Relaxed surfaces of Ca2Sr5Mg4N4O5 (R3m)

Miller indices refer to the conventional cell with roughly a = 3.6 Å, c = 81.5 Å. A slab's termination, or an adsorbate's site, needn't be the most stable one. Unless it was free, the lattice is the bulk crystal's, which may come from another functional.

A (1 0 -1 19) slab (10 Ca, 20 Mg, 20 N, 25 O and 25 Sr atoms), relaxed in r2SCAN with the first 40 atoms held:
100
Lattice="3.5832 0 0 -1.7916 33.486 0 0 0 27.4605" pbc="T T F"
N 0 8.674 11.525
Sr 1.792 6.618 11.737
Mg 0 18.984 11.716
Sr 1.792 2.965 11.83
O 0 4.793 11.783
O 0 1.138 11.877
Sr 0 25.755 11.918
O 1.792 27.581 11.872
Ca 0 29.276 11.921
Sr 0 32.796 11.925
Mg 1.792 9.737 12.032
Sr 0 22.103 12.011
O 1.792 23.928 11.966
O 1.792 30.971 11.97
N 1.792 20.048 12.223
Mg 1.792 12.306 12.725
N 0 17.178 13.026
Ca 1.792 15.271 13.13
N 0 13.365 13.234
Mg 1.792 18.237 13.535
N 1.792 10.495 14.037
Sr 0 8.44 14.25
Mg 1.792 20.805 14.229
Sr 0 4.787 14.343
O 1.792 6.615 14.295
Sr 0 1.132 14.437
O 1.792 2.959 14.39
Sr 1.792 27.577 14.431
O 0 29.403 14.385
Ca 1.792 31.097 14.434
Mg 0 11.559 14.544
Sr 1.792 23.924 14.523
O 0 25.749 14.478
O 0 32.792 14.483
N 0 21.869 14.736
Mg 0 14.127 15.237
N 1.792 18.999 15.538
Ca 0 17.093 15.643
N 1.792 15.187 15.747
Mg 0 20.058 16.048
Mg 1.792 8.58 7.886
Ca 1.792 11.612 8.047
N 0 9.601 8.251
N 0 13.335 8.275
Mg 1.792 14.404 8.5
Sr 0 4.761 9.111
N 1.792 6.821 9.117
Sr 0 1.12 9.318
O 1.792 2.912 9.315
Mg 1.792 17.352 9.37
Sr 1.792 20.388 9.436
Sr 1.792 23.993 9.4
Sr 1.792 30.981 9.417
O 0 32.754 9.426
O 0 22.117 9.506
O 0 25.771 9.474
Mg 0 7.833 9.592
Ca 1.792 27.538 9.556
O 0 29.141 9.565
N 0 18.294 9.717
Mg 0 10.443 10.194
N 1.792 15.478 10.392
Ca 0 13.339 10.606
N 1.792 11.521 10.744
Mg 0 16.376 11.005
N 0 12.34 16.587
Sr 1.792 10.26 16.799
Mg 0 22.665 16.786
Sr 1.792 2.986 16.92
Sr 1.792 6.623 16.885
O 0 8.479 16.887
O 1.792 31.262 16.924
Ca 0 32.912 16.919
O 0 1.161 16.957
O 0 4.829 16.952
O 1.792 27.618 16.981
Sr 0 29.426 16.996
Mg 1.792 13.365 17.067
Sr 0 25.88 17.06
N 1.792 23.567 17.399
Mg 1.792 15.939 17.667
N 0 20.736 18.032
N 0 16.965 18.133
Ca 1.792 18.753 18.187
Mg 1.792 21.687 18.417
N 1.792 14.22 19.053
Ca 0 1.239 19.278
O 1.792 10.369 19.301
Mg 1.792 24.7 19.296
O 0 33.12 19.28
O 1.792 2.993 19.373
O 1.792 6.688 19.386
Sr 0 8.464 19.412
Sr 0 12.107 19.367
Mg 0 15.239 19.394
Sr 0 4.792 19.476
N 0 25.767 19.517
O 0 29.542 19.474
Sr 1.792 31.301 19.476
Sr 1.792 27.69 19.727

A (11-20) slab (12 Ca, 24 Mg, 24 N, 30 O and 30 Sr atoms), relaxed in r2SCAN:
120
Lattice="6.2064 0 0 2.0688 27.1119 0 0 0 24.3581" pbc="T T F"
Sr 6.242 6.125 7.626
Sr 2.041 20.988 7.624
Sr 4.185 9.238 7.698
Sr 6.174 14.857 7.72
Sr 4.105 17.915 7.652
Mg 4.066 2.225 7.818
N 4.106 4.305 7.847
O 2.092 7.689 7.803
O 2.031 16.383 7.82
O 6.199 19.442 7.786
N 4.174 22.796 7.85
Mg 4.215 24.875 7.821
N 2.078 1.624 7.948
Mg 2.133 3.693 7.869
Mg 6.147 23.407 7.871
N 6.204 25.475 7.95
Ca 2.07 27.104 7.892
O 6.286 10.752 7.971
Ca 2.073 12.05 8.044
O 4.059 13.351 7.979
O 5.199 7.656 9.236
O 3.084 19.444 9.231
Sr 3.127 6.2 9.333
O 5.144 16.428 9.264
Sr 7.217 17.929 9.338
Sr 5.16 20.905 9.339
N 0.998 4.454 9.441
Sr 1.061 9.138 9.412
O 3.157 10.627 9.414
O 7.195 13.461 9.43
Sr 3.077 14.952 9.438
N 7.284 22.647 9.444
Ca 5.175 27.107 9.414
N 5.197 1.56 9.472
Mg 5.18 3.868 9.532
Ca 5.175 12.049 9.463
Mg 3.101 23.231 9.536
N 3.084 25.54 9.475
Mg 1.012 2.141 9.606
Mg 7.268 24.956 9.609
Mg 4.13 2.173 11.271
Mg 2.103 3.879 11.289
N 4.158 4.4 11.32
Sr 6.243 6.215 11.281
Sr 4.156 9.186 11.278
Sr 6.19 14.935 11.281
Sr 4.118 17.924 11.271
O 6.181 19.413 11.344
Sr 2.036 20.87 11.273
N 4.127 22.693 11.319
Mg 6.18 23.216 11.294
Mg 4.155 24.926 11.27
N 2.071 1.623 11.351
O 2.102 7.673 11.352
O 6.228 10.692 11.381
Ca 2.064 12.055 11.391
O 4.115 13.411 11.382
O 2.042 16.451 11.372
N 6.212 25.475 11.354
Ca 2.074 27.105 11.373
N 5.174 1.623 13.007
N 1.055 4.4 13.038
O 5.206 7.673 13.006
O 3.124 10.692 12.977
Ca 5.167 12.055 12.967
O 7.218 13.411 12.976
O 5.145 16.451 12.987
O 3.078 19.413 13.014
N 7.23 22.693 13.039
N 3.109 25.475 13.004
Ca 5.177 27.105 12.985
Mg 1.027 2.173 13.088
Mg 5.207 3.879 13.069
Sr 3.14 6.215 13.077
Sr 1.053 9.186 13.08
Sr 3.087 14.935 13.077
Sr 7.221 17.924 13.087
Sr 5.139 20.87 13.085
Mg 3.077 23.216 13.064
Mg 7.258 24.926 13.088
Mg 4.165 24.956 14.749
Mg 4.116 2.141 14.752
Mg 2.077 3.868 14.826
Mg 6.204 23.231 14.822
N 2.094 1.56 14.886
N 4.101 4.454 14.917
Sr 4.165 9.138 14.946
O 6.261 10.627 14.944
Ca 2.071 12.049 14.895
O 4.091 13.461 14.928
Sr 6.18 14.952 14.92
N 4.18 22.647 14.914
N 6.187 25.54 14.884
Ca 2.072 27.107 14.944
Sr 6.23 6.2 15.025
Sr 4.113 17.929 15.02
Sr 2.056 20.905 15.019
O 2.096 7.656 15.122
O 2.04 16.428 15.094
O 6.187 19.444 15.127
Ca 5.176 12.05 16.314
N 5.181 1.624 16.41
O 3.183 10.752 16.388
O 7.162 13.351 16.379
N 3.101 25.475 16.409
Mg 0.962 2.225 16.54
Mg 5.236 3.693 16.489
N 1.002 4.305 16.511
O 5.134 16.383 16.539
N 7.278 22.796 16.509
Mg 3.044 23.407 16.488
Mg 7.318 24.875 16.537
Ca 5.174 27.104 16.466
O 5.195 7.689 16.556
Sr 3.071 14.857 16.638
O 3.095 19.442 16.572
Sr 3.139 6.125 16.732
Sr 1.081 9.238 16.66
Sr 7.209 17.915 16.707
Sr 5.144 20.988 16.734

A (0001) slab (2 Ca, 4 Mg, 4 N, 5 O and 5 Sr atoms), relaxed in r2SCAN with the first 12 atoms held:
20
Lattice="3.5832 0 0 -1.7916 3.1032 0 0 0 40.8394" pbc="T T F"
Mg 0 2.069 12.027
Mg 0 0 13.699
N 0 2.069 14.263
Sr 1.792 1.034 16.051
O 0 0 17.555
Sr 0 2.069 19.063
O 1.792 1.034 20.568
Ca 0 0 21.912
O 0 2.069 23.255
Sr 1.792 1.034 24.76
O 0 0 26.267
Sr 0 2.069 27.775
Mg 0 0 7.691
N 0 2.069 8.276
Ca 1.792 1.034 9.861
N 0 0 11.471
O 1.792 1.034 29.285
Sr 0 0 30.793
N 0 2.069 32.567
Mg 1.792 1.034 33.156

A (1 0 -1 10) slab (8 Ca, 16 Mg, 16 N, 20 O and 20 Sr atoms), relaxed in r2SCAN with the first 34 atoms held:
80
Lattice="3.5832 0 0 0 29.0181 0 0 0 28.5096" pbc="T T F"
O 0 12.212 11.888
Sr 0 23.235 12.112
Mg 0 5.057 12.404
Ca 1.792 13.836 12.376
N 1.792 25.275 12.44
N 0 28.255 12.411
Ca 1.792 1.104 12.805
O 0 15.46 12.864
N 0 2.972 13.199
N 1.792 5.952 13.17
Mg 0 26.17 13.206
Sr 1.792 17.235 13.294
Sr 0 7.992 13.499
O 0 19.012 13.723
O 1.792 9.766 13.929
Mg 1.792 3.863 13.967
Sr 1.792 20.789 14.152
Sr 0 11.543 14.358
Mg 0 28.47 14.543
O 0 22.567 14.581
O 1.792 13.318 14.788
Sr 1.792 24.341 15.011
N 1.792 0.343 15.31
Mg 1.792 6.163 15.304
Ca 0 14.942 15.275
N 0 26.381 15.34
Ca 0 2.211 15.704
O 1.792 16.566 15.763
N 1.792 4.079 16.099
N 0 7.059 16.069
Mg 1.792 27.276 16.105
Sr 0 18.341 16.193
Sr 1.792 9.098 16.398
O 1.792 20.118 16.622
Sr 0 6.066 7.642
O 1.792 7.544 8.121
Sr 0 9.498 8.567
Mg 0 26.422 8.943
O 1.792 11.091 9.111
N 1.792 27.38 9.512
Mg 1.792 3.804 9.592
Ca 0 12.823 9.661
N 0 24.552 9.739
Ca 0 0.138 9.857
N 0 4.855 10.049
O 1.792 14.315 10.069
Mg 1.792 24.989 10.333
Sr 0 16.18 10.406
N 1.792 1.932 10.45
Sr 1.792 6.934 10.576
O 0 8.647 10.93
O 1.792 17.844 10.877
Mg 0 2.713 11.153
Sr 0 19.724 11.23
Sr 1.792 10.46 11.509
Mg 1.792 27.383 11.612
O 1.792 21.365 11.833
O 0 10.956 16.671
Mg 0 4.95 16.898
Sr 0 21.842 17.026
Sr 1.792 12.587 17.274
Mg 1.792 0.604 17.355
O 0 14.46 17.576
O 1.792 23.683 17.594
Sr 0 25.398 17.931
Ca 1.792 15.973 18.002
N 0 1.387 18.057
Mg 0 7.344 18.177
N 1.792 27.485 18.456
O 0 17.709 18.558
Ca 1.792 3.179 18.652
N 1.792 7.784 18.77
Mg 0 28.534 18.913
N 0 4.956 18.997
Sr 1.792 19.359 19.09
O 0 21.253 19.485
Mg 1.792 5.914 19.567
Sr 1.792 22.867 19.959
O 0 24.815 20.393
Sr 1.792 26.293 20.864
